Relaxed crystal structures

KLiO (P4/nmm), relaxed in r2SCAN+U:
{"group": "P4/nmm", "origin": 2, "cell": {"a": 5.477, "c": 3.534}, "sites": [["K", "2a", 0.75, 0.25, 0], ["Li", "2c", 0.25, 0.25, 0.3765], ["O", "2c", 0.25, 0.25, 0.871]]}

KLiO (Cmce), relaxed in r2SCAN+U:
{"group": "Cmce", "cell": {"a": 8.584, "b": 6.357, "c": 6.392}, "sites": [["K", "8d", 0.3228, 0, 0], ["Li", "8f", 0, 0.125, 0.8739], ["O", "8f", 0, 0.17, 0.1667]]}

RbLiO (Pnma), relaxed in r2SCAN+U:
{"group": "Pnma", "cell": {"a": 6.525, "b": 3.493, "c": 8.875}, "sites": [["Rb", "4c", -0.0025, 0.25, 0.679], ["Li", "4c", 0.1023, 0.25, 0.9977], ["O", "4c", 0.8131, 0.25, 0.048]]}

CsLiO (I4/mmm), relaxed in r2SCAN+U:
{"group": "I4/mmm", "cell": {"a": 9.764, "c": 6.092}, "sites": [["Cs", "8j", 0.1904, 0.5, 0], ["Li", "8h", 0.1358, 0.1358, 0], ["O", "8i", 0.257, 0, 0]]}

LiLaO2 (P4/mmm), relaxed in r2SCAN+U:
{"group": "P4/mmm", "cell": {"a": 3.985, "c": 3.248}, "sites": [["La", "1d", 0.5, 0.5, 0.5], ["Li", "1a", 0, 0, 0], ["O", "2f", 0, 0.5, 0]]}

KLiO (P63/mmc), relaxed in PBE:
{"group": "P6_3/mmc", "cell": {"a": 3.462, "c": 8.245}, "sites": [["K", "2a", 0, 0, 0], ["Li", "2d", "1/3", "2/3", 0.75], ["O", "2c", "1/3", "2/3", 0.25]]}

LiLaO2 (R-3m), relaxed in r2SCAN+U:
{"group": "R-3m", "cell": {"a": 3.768, "c": 17.44}, "sites": [["Li", "3a", 0, 0, 0], ["La", "3b", 0, 0, 0.5], ["O", "6c", 0, 0, 0.102]]}

KLi3O2 (I4/mmm), relaxed in PBE:
{"group": "I4/mmm", "cell": {"a": 3.748, "c": 10.283}, "sites": [["K", "2a", 0, 0, 0], ["Li", "2b", 0, 0, 0.5], ["Li", "4d", 0, 0.5, 0.25], ["O", "4e", 0, 0, 0.3351]]}

RbLiO (Cmce), relaxed in r2SCAN+U:
{"group": "Cmce", "cell": {"a": 9.344, "b": 6.461, "c": 6.486}, "sites": [["Rb", "8d", 0.3247, 0, 0], ["Li", "8f", 0, 0.1236, 0.8756], ["O", "8f", 0, 0.1697, 0.1675]]}

NaLiO (Cmce), relaxed in r2SCAN+U:
{"group": "Cmce", "cell": {"a": 7.316, "b": 5.78, "c": 6.645}, "sites": [["Na", "8d", 0.3113, 0, 0], ["Li", "8f", 0, 0.1137, 0.8498], ["O", "8f", 0, 0.2087, 0.1213]]}
